Relaxed structures: I4/mcm Nb5Si3(100) on P212121 ZnO2H2(101)

1 cell of Nb5Si3(100) on 1 of ZnO2H2(101), with [001] along [010]; the film is strained by +0.1% and −3.4% in the plane and +1.0% along its normal. The learned potential PET-MAD placed the film on the substrate, for up to three pairs of terminations. DFT then relaxed up to 6 Å on each side of the interface, with the rest of the substrate held and the rest of the film rigid, and the same atoms of each slab alone.

The interface (40 H, 30 Nb, 40 O, 18 Si and 20 Zn atoms), relaxed in r2SCAN+rVV10:
148
Lattice="5.0583 0 0 0 9.6927 0 0 0 50.4" pbc="T T F"
H 1.984 3.234 6.92
O 2.198 3.789 7.672
H 0.927 6.08 7.995
H 3.516 3.274 8.396
O 0.616 5.95 8.9
O 4.232 2.949 9.03
Zn 0.814 3.902 8.956
H 4.161 6.852 9.073
O 3.476 7.531 9.275
Zn 1.813 6.942 10.06
Zn 4.251 9.026 10.091
O 0.998 8.716 10.517
H 1.654 9.452 10.55
Zn 3.349 2.59 10.671
O 1.656 3.541 10.753
O 3.11 0.611 10.877
H 0.972 3.171 11.35
H 1.82 5.033 11.46
O 1.919 5.982 11.752
H 3.195 0.452 11.858
O 4.488 2.946 12.244
H 0.79 8.555 12.25
H 4.367 3.884 12.521
H 3.418 5.786 12.63
O 4.11 5.451 13.249
O 0.611 8.35 13.195
Zn 0.749 6.387 13.266
O 3.472 0.198 13.475
H 4.183 9.197 13.462
Zn 4.326 1.922 13.887
Zn 1.797 9.424 14.334
O 0.943 1.455 14.746
H 1.654 2.149 14.759
Zn 3.261 4.916 14.933
O 3.106 2.969 15.013
O 1.586 5.893 14.977
H 0.875 5.545 15.578
H 1.83 7.408 15.661
H 3.228 2.738 15.974
O 1.953 8.349 15.96
H 0.699 1.259 16.397
O 4.482 5.34 16.411
H 4.359 6.281 16.709
H 3.404 8.144 16.792
O 0.576 1.028 17.357
O 4.115 7.796 17.393
Zn 0.732 8.773 17.438
H 4.183 1.847 17.611
O 3.472 2.541 17.624
Zn 4.326 4.265 18.037
Zn 1.797 2.074 18.484
O 0.943 3.798 18.896
H 1.654 4.492 18.909
Zn 3.261 7.258 19.083
O 1.586 8.236 19.127
O 3.106 5.311 19.163
H 0.875 7.888 19.728
H 1.83 0.058 19.811
O 1.953 0.999 20.109
H 3.228 5.08 20.123
H 0.699 3.602 20.547
O 4.482 7.683 20.56
H 3.404 0.794 20.942
H 4.359 8.624 20.859
O 4.115 0.446 21.543
O 0.576 3.371 21.507
Zn 0.732 1.423 21.587
H 4.183 4.19 21.761
O 3.472 4.884 21.774
Zn 4.326 6.608 22.186
Zn 1.797 4.417 22.633
O 0.891 6.096 23.101
H 1.581 6.794 23.077
Zn 3.223 9.599 23.187
O 1.588 0.919 23.275
O 3.083 7.653 23.301
H 0.888 0.527 23.851
H 1.891 2.478 24.053
H 3.035 7.36 24.236
O 2.065 3.416 24.3
O 4.47 0.255 24.649
H 4.433 1.177 24.993
H 0.643 6.206 25.169
H 3.609 3.108 25.275
Zn 0.876 3.959 25.73
O 4.359 2.757 25.806
O 0.415 5.806 26.028
O 2.87 7.197 26.086
Zn 3.818 8.847 26.114
H 3.535 6.5 26.238
H 1.075 9.462 26.886
O 2.595 0.431 26.971
O 0.349 8.89 27.254
O 1.776 3.243 27.363
Zn 3.566 2.09 27.465
Zn 1.397 6.818 27.527
H 1.16 2.542 27.638
H 4.439 4.967 27.748
H 2.532 0.086 27.887
O 3.597 5.252 28.131
Nb 0.11 9.04 29.327
Nb 2.505 3.821 29.366
Si 3.862 1.607 29.895
Nb 3.925 6.309 29.932
Si 1.3 1.58 30.014
Nb 1.371 6.499 30.27
Nb 2.583 9.144 30.839
Nb 0.069 3.728 30.917
Si 2.662 4.854 31.781
Si 5.04 8.037 31.77
Nb 0.036 0.871 32.244
Nb 2.609 2.314 32.221
Nb 0.08 5.702 32.939
Nb 2.59 7.193 32.957
Si 2.58 0.018 33.457
Si 0.077 3.176 33.48
Nb 2.597 4.297 34.371
Nb 0.083 8.586 34.374
Nb 1.334 1.593 35.151
Nb 3.864 1.594 35.153
Si 1.335 6.441 35.152
Si 3.863 6.441 35.151
Nb 0.066 4.309 35.927
Nb 2.603 8.573 35.93
Si 0.073 0.008 36.822
Si 2.596 3.181 36.82
Nb 2.599 5.7 37.368
Nb 0.07 7.181 37.366
Nb 2.6 0.852 38.004
Nb 0.069 2.337 38.003
Si 0.073 4.85 38.525
Si 2.598 8.03 38.526
Nb 2.603 3.741 39.418
Nb 0.068 9.14 39.421
Si 1.336 1.594 40.249
Nb 1.334 6.441 40.167
Nb 3.863 6.44 40.165
Si 3.864 1.594 40.251
Nb 0.073 3.754 40.936
Nb 2.597 9.126 40.937
Si 2.598 4.932 41.892
Si 0.068 7.945 41.895
Nb 0.072 0.755 42.448
Nb 2.599 2.43 42.45
Nb 0.065 5.541 42.901
Nb 2.603 7.34 42.904
Si 2.596 0.127 43.511
Si 0.068 3.059 43.508

The strained slab of I4/mcm Nb5Si3(100) alone (30 Nb and 18 Si atoms), relaxed in r2SCAN+rVV10:
48
Lattice="5.0583 0 0 0 9.6927 0 0 0 28" pbc="T T F"
Nb 2.557 3.852 6.95
Nb 0.028 9.074 6.95
Si 1.292 1.617 7.425
Si 3.821 1.617 7.426
Nb 1.291 6.463 7.697
Nb 3.821 6.464 7.698
Nb 0.027 3.745 8.337
Nb 2.557 9.182 8.337
Si 2.556 4.862 9.298
Si 0.027 8.064 9.298
Nb 0.028 0.895 9.727
Nb 2.556 2.338 9.727
Nb 0.027 5.736 10.447
Nb 2.556 7.19 10.446
Si 2.557 0.029 10.944
Si 0.026 3.204 10.943
Nb 2.555 4.321 11.871
Nb 0.029 8.606 11.872
Nb 1.291 1.616 12.643
Nb 3.821 1.616 12.646
Si 1.292 6.463 12.644
Si 3.82 6.464 12.643
Nb 0.022 4.332 13.42
Nb 2.56 8.595 13.422
Si 0.03 0.031 14.314
Si 2.553 3.203 14.312
Nb 2.556 5.722 14.86
Nb 0.027 7.203 14.858
Nb 2.557 0.874 15.496
Nb 0.026 2.359 15.495
Si 0.029 4.873 16.017
Si 2.555 8.053 16.018
Nb 2.56 3.763 16.91
Nb 0.025 9.163 16.913
Si 1.293 1.617 17.742
Si 3.821 1.616 17.744
Nb 1.291 6.464 17.66
Nb 3.82 6.462 17.657
Nb 0.03 3.777 18.429
Nb 2.554 9.148 18.43
Si 2.555 4.955 19.384
Si 0.025 7.968 19.387
Nb 0.029 0.778 19.94
Nb 2.556 2.453 19.943
Nb 0.022 5.564 20.393
Nb 2.56 7.362 20.396
Si 2.553 0.15 21.003
Si 0.025 3.081 21

The interface (40 H, 30 Nb, 40 O, 18 Si and 20 Zn atoms), relaxed in r2SCAN+rVV10:
148
Lattice="5.0583 0 0 0 9.6927 0 0 0 50.4" pbc="T T F"
H 1.984 3.234 6.788
O 2.198 3.789 7.54
H 0.927 6.08 7.864
H 3.516 3.274 8.265
Zn 0.814 3.902 8.824
O 0.616 5.95 8.768
O 4.232 2.949 8.898
H 4.161 6.852 8.941
O 3.476 7.531 9.143
Zn 1.813 6.942 9.928
Zn 4.251 9.026 9.96
O 0.998 8.716 10.386
H 1.654 9.452 10.419
Zn 3.349 2.59 10.54
O 1.656 3.541 10.621
O 3.11 0.611 10.745
H 0.972 3.171 11.219
H 1.82 5.033 11.329
O 1.919 5.982 11.62
H 3.195 0.452 11.726
O 4.488 2.946 12.113
H 0.79 8.555 12.119
H 4.367 3.884 12.389
H 3.418 5.786 12.499
O 4.11 5.451 13.117
Zn 0.749 6.387 13.134
O 0.611 8.35 13.064
O 3.472 0.198 13.343
H 4.183 9.197 13.33
Zn 4.326 1.922 13.755
Zn 1.797 9.424 14.202
O 0.943 1.455 14.615
H 1.654 2.149 14.628
Zn 3.261 4.916 14.801
O 1.586 5.893 14.845
O 3.106 2.969 14.882
H 0.875 5.545 15.446
H 1.83 7.408 15.53
H 3.228 2.738 15.842
O 1.953 8.349 15.828
H 0.699 1.259 16.265
O 4.482 5.34 16.279
H 4.359 6.281 16.577
H 3.404 8.144 16.661
O 0.576 1.028 17.226
O 4.115 7.796 17.262
Zn 0.732 8.773 17.306
H 4.183 1.847 17.48
O 3.472 2.541 17.493
Zn 4.326 4.265 17.905
Zn 1.797 2.074 18.352
O 0.943 3.798 18.764
H 1.654 4.492 18.777
O 3.106 5.311 19.031
Zn 3.261 7.258 18.951
O 1.586 8.236 18.995
H 0.875 7.888 19.596
H 1.83 0.058 19.679
O 1.953 0.999 19.978
H 3.228 5.08 19.992
H 0.699 3.602 20.415
O 4.482 7.683 20.429
H 4.359 8.624 20.727
H 3.404 0.794 20.81
O 4.115 0.446 21.411
O 0.576 3.371 21.375
Zn 0.732 1.423 21.455
H 4.183 4.19 21.629
O 3.472 4.884 21.642
Zn 4.326 6.608 22.054
Zn 1.797 4.417 22.502
O 0.879 6.089 22.995
H 1.571 6.78 23.03
O 1.569 0.858 23.136
Zn 3.254 9.611 23.091
O 3.116 7.639 23.231
H 0.899 0.462 23.733
H 1.909 2.498 23.92
O 2.157 3.426 24.119
H 3.296 7.371 24.141
O 4.409 0.183 24.629
H 3.826 3.187 24.714
H 4.472 1.152 24.839
O 4.545 2.812 25.272
H 0.547 6.416 25.346
Zn 0.989 4.019 25.591
O 0.258 5.83 26.06
Zn 3.869 9.12 26.351
H 3.588 6.649 26.684
H 1.22 9.673 26.844
O 2.725 0.872 26.968
Zn 3.616 2.604 26.989
O 3.107 7.42 27.044
O 2.281 3.992 27.051
O 0.564 9.029 27.194
H 1.764 3.754 27.837
H 2.579 0.687 27.929
Zn 0.777 6.376 27.873
O 0.063 2.806 28.254
H 4.917 3.654 28.712
Nb 3.097 7.478 29.204
Nb 0.536 8.944 29.251
Si 0.476 1.745 29.736
Si 3.048 5.068 29.915
Nb 3.016 0.66 30.633
Nb 0.516 6.075 30.582
Nb 1.774 3.346 31.433
Si 1.789 8.205 31.431
Si 4.307 8.217 31.437
Nb 4.308 3.363 31.465
Nb 0.504 0.606 32.308
Nb 3.047 6.135 32.315
Si 3.039 1.762 33.117
Si 0.529 4.946 33.117
Nb 0.517 7.469 33.658
Nb 3.037 8.946 33.67
Nb 0.518 2.625 34.319
Nb 3.049 4.093 34.307
Si 0.514 0.099 34.87
Si 3.05 6.62 34.868
Nb 3.043 1.227 35.76
Nb 0.52 5.492 35.759
Si 1.782 3.36 36.537
Si 4.31 3.361 36.536
Nb 1.781 8.205 36.535
Nb 4.311 8.206 36.538
Nb 0.512 1.228 37.312
Nb 3.05 5.492 37.315
Si 3.043 0.1 38.205
Si 0.52 6.62 38.206
Nb 0.517 4.097 38.749
Nb 3.046 2.625 38.75
Nb 3.049 7.456 39.374
Nb 0.518 8.957 39.372
Si 0.52 1.769 39.955
Si 3.045 4.953 39.958
Nb 3.049 0.625 40.753
Nb 0.517 6.095 40.754
Si 1.783 8.206 41.545
Si 4.311 8.206 41.545
Nb 1.782 3.361 41.615
Nb 4.311 3.358 41.612
Nb 0.519 0.648 42.439
Nb 3.047 6.074 42.442
Si 3.044 1.674 43.208
Si 0.513 5.044 43.208
Nb 0.517 7.527 43.652
Nb 3.044 8.88 43.652

The strained slab of I4/mcm Nb5Si3(100) alone (30 Nb and 18 Si atoms), relaxed in r2SCAN+rVV10:
48
Lattice="5.0583 0 0 0 9.6927 0 0 0 28" pbc="T T F"
Nb 3.03 7.51 6.832
Nb 0.5 8.907 6.832
Si 0.501 1.672 7.322
Si 3.03 5.053 7.321
Nb 3.03 0.657 8.064
Nb 0.501 6.069 8.064
Nb 1.765 3.362 8.882
Nb 4.294 3.363 8.881
Si 1.765 8.209 8.945
Si 4.294 8.209 8.946
Nb 0.5 0.607 9.768
Nb 3.029 6.118 9.767
Si 3.029 1.771 10.563
Si 0.5 4.955 10.562
Nb 0.501 7.463 11.142
Nb 3.029 8.955 11.143
Nb 0.5 2.631 11.764
Nb 3.029 4.094 11.764
Si 0.497 0.102 12.333
Si 3.033 6.623 12.331
Nb 3.027 1.23 13.224
Nb 0.503 5.495 13.222
Si 1.766 3.363 14
Si 4.294 3.364 13.999
Nb 1.764 8.208 13.999
Nb 4.294 8.209 14.001
Nb 0.496 1.231 14.775
Nb 3.034 5.495 14.778
Si 3.027 0.103 15.668
Si 0.503 6.623 15.67
Nb 3.029 2.628 16.214
Nb 0.501 4.1 16.212
Nb 3.033 7.459 16.837
Nb 0.502 8.96 16.836
Si 0.504 1.772 17.418
Si 3.028 4.956 17.421
Nb 3.033 0.628 18.216
Nb 0.5 6.098 18.218
Si 1.767 8.209 19.008
Si 4.295 8.209 19.009
Nb 1.765 3.364 19.078
Nb 4.295 3.362 19.075
Nb 0.503 0.651 19.902
Nb 3.03 6.077 19.906
Si 3.027 1.677 20.671
Si 0.497 5.047 20.671
Nb 0.5 7.53 21.116
Nb 3.028 8.883 21.116

The interface (40 H, 30 Nb, 40 O, 18 Si and 20 Zn atoms), relaxed in r2SCAN+rVV10:
148
Lattice="5.0583 0 0 0 9.6927 0 0 0 50.4" pbc="T T F"
H 1.984 3.234 7.137
O 2.198 3.789 7.889
H 0.927 6.08 8.213
H 3.516 3.274 8.614
O 0.616 5.95 9.117
O 4.232 2.949 9.247
Zn 0.814 3.902 9.173
H 4.161 6.852 9.29
O 3.476 7.531 9.493
Zn 1.813 6.942 10.277
Zn 4.251 9.026 10.309
O 0.998 8.716 10.735
H 1.654 9.452 10.768
Zn 3.349 2.59 10.889
O 1.656 3.541 10.971
O 3.11 0.611 11.094
H 0.972 3.171 11.568
H 1.82 5.033 11.678
O 1.919 5.982 11.969
H 3.195 0.452 12.076
O 4.488 2.946 12.462
H 0.79 8.555 12.468
H 4.367 3.884 12.738
H 3.418 5.786 12.848
O 0.611 8.35 13.413
O 4.11 5.451 13.467
Zn 0.749 6.387 13.483
O 3.472 0.198 13.692
H 4.183 9.197 13.679
Zn 4.326 1.922 14.104
Zn 1.797 9.424 14.552
O 0.943 1.455 14.964
H 1.654 2.149 14.977
O 3.106 2.969 15.231
Zn 3.261 4.916 15.15
O 1.586 5.893 15.195
H 0.875 5.545 15.796
H 1.83 7.408 15.879
H 3.228 2.738 16.191
O 1.953 8.349 16.177
H 0.699 1.259 16.614
O 4.482 5.34 16.628
H 4.359 6.281 16.927
H 3.404 8.144 17.01
O 0.576 1.028 17.575
O 4.115 7.796 17.611
Zn 0.732 8.773 17.655
H 4.183 1.847 17.829
O 3.472 2.541 17.842
Zn 4.326 4.265 18.254
Zn 1.797 2.074 18.701
O 0.943 3.798 19.113
H 1.654 4.492 19.126
Zn 3.261 7.258 19.3
O 1.586 8.236 19.344
O 3.106 5.311 19.38
H 0.875 7.888 19.945
H 1.83 0.058 20.029
O 1.953 0.999 20.327
H 3.228 5.08 20.341
H 0.699 3.602 20.764
O 4.482 7.683 20.778
H 4.359 8.624 21.076
H 3.404 0.794 21.16
O 0.576 3.371 21.724
O 4.115 0.446 21.761
Zn 0.732 1.423 21.805
H 4.183 4.19 21.978
O 3.472 4.884 21.991
Zn 4.326 6.608 22.404
Zn 1.797 4.417 22.851
H 1.557 6.776 23.327
O 0.863 6.076 23.381
O 3.027 7.652 23.43
Zn 3.26 9.588 23.432
O 1.594 0.893 23.49
H 0.92 0.49 24.087
H 1.886 2.399 24.179
H 3.019 7.389 24.385
O 2.054 3.339 24.459
O 4.492 0.158 24.936
H 4.438 1.097 25.234
H 3.537 3.046 25.29
H 0.591 6.048 25.275
O 4.264 2.716 25.871
Zn 0.83 3.784 25.871
O 2.983 7.142 26.041
H 3.727 6.518 26.128
O 0.445 5.678 26.176
Zn 3.793 8.871 26.495
O 2.451 0.519 27.004
H 0.899 9.034 27.37
H 4.416 5.079 27.492
Zn 1.587 6.674 27.478
H 1.177 2.287 27.599
Zn 3.467 2.259 27.617
O 1.602 3.166 27.614
O 0.278 8.338 27.652
H 2.252 0.236 27.919
O 4.106 4.564 28.261
Si 2.736 7.872 29.344
Si 4.91 1.294 29.361
Nb 0.523 3.804 29.598
Nb 2.865 5.346 29.811
Nb 0.139 8.565 30.098
Nb 2.613 0.47 30.396
Si 2.844 2.972 30.912
Si 0.304 6.108 30.934
Nb 0.25 1.877 31.838
Nb 2.753 7.25 31.851
Si 4.024 9.392 32.516
Nb 1.531 4.541 32.608
Nb 4.059 4.55 32.605
Si 1.458 9.376 32.554
Nb 2.774 1.806 33.381
Nb 0.227 7.274 33.374
Si 0.247 2.962 34.274
Si 2.785 6.14 34.276
Nb 0.242 0.447 34.796
Nb 2.771 8.658 34.798
Nb 2.772 3.81 35.434
Nb 0.241 5.295 35.434
Si 2.768 1.292 35.983
Si 0.245 7.813 35.981
Nb 0.239 2.42 36.873
Nb 2.774 6.685 36.872
Si 1.506 4.554 37.648
Si 4.036 4.553 37.649
Nb 4.035 9.398 37.648
Nb 1.507 9.399 37.651
Nb 2.767 2.421 38.425
Nb 0.246 6.685 38.428
Si 0.238 1.288 39.322
Si 2.772 7.818 39.323
Nb 0.241 3.817 39.831
Nb 2.77 5.291 39.831
Nb 2.772 0.431 40.541
Nb 0.246 8.675 40.541
Si 2.774 2.969 40.988
Si 0.241 6.137 40.988
Nb 0.248 1.843 41.922
Nb 2.776 7.262 41.923
Nb 1.51 4.552 42.642
Nb 4.037 4.556 42.643
Si 4.038 9.401 42.845
Si 1.508 9.398 42.851
Nb 2.772 1.971 43.303
Nb 0.242 7.136 43.304

The strained slab of I4/mcm Nb5Si3(100) alone (30 Nb and 18 Si atoms), relaxed in r2SCAN+rVV10:
48
Lattice="5.0583 0 0 0 9.6927 0 0 0 28" pbc="T T F"
Si 0.202 1.197 6.918
Si 2.731 7.932 6.918
Nb 0.201 3.686 7.602
Nb 2.732 5.443 7.601
Nb 2.731 0.534 7.984
Nb 0.202 8.595 7.984
Si 2.731 3.041 8.619
Si 0.201 6.088 8.619
Nb 0.202 1.894 9.527
Nb 2.731 7.236 9.527
Si 1.467 9.411 10.214
Si 3.996 9.411 10.214
Nb 1.466 4.565 10.345
Nb 3.995 4.565 10.345
Nb 2.731 1.836 11.077
Nb 0.202 7.294 11.076
Si 0.203 2.968 11.98
Si 2.73 6.162 11.98
Nb 0.202 0.459 12.498
Nb 2.731 8.671 12.501
Nb 2.732 3.823 13.137
Nb 0.201 5.308 13.136
Si 2.728 1.305 13.685
Si 0.205 7.826 13.683
Nb 0.199 2.432 14.576
Nb 2.734 6.698 14.574
Si 1.466 4.566 15.351
Si 3.996 4.565 15.352
Nb 1.467 9.411 15.353
Nb 3.995 9.411 15.351
Nb 2.727 2.434 16.127
Nb 0.206 6.697 16.13
Si 0.197 1.3 17.024
Si 2.732 7.831 17.025
Nb 0.201 3.829 17.533
Nb 2.73 5.304 17.533
Nb 2.732 0.444 18.243
Nb 0.206 8.688 18.243
Si 2.734 2.982 18.69
Si 0.201 6.15 18.691
Nb 0.207 1.855 19.624
Nb 2.736 7.275 19.626
Nb 1.47 4.565 20.345
Nb 3.996 4.569 20.345
Si 3.998 9.413 20.547
Si 1.468 9.411 20.553
Nb 2.732 1.984 21.006
Nb 0.202 7.148 21.006
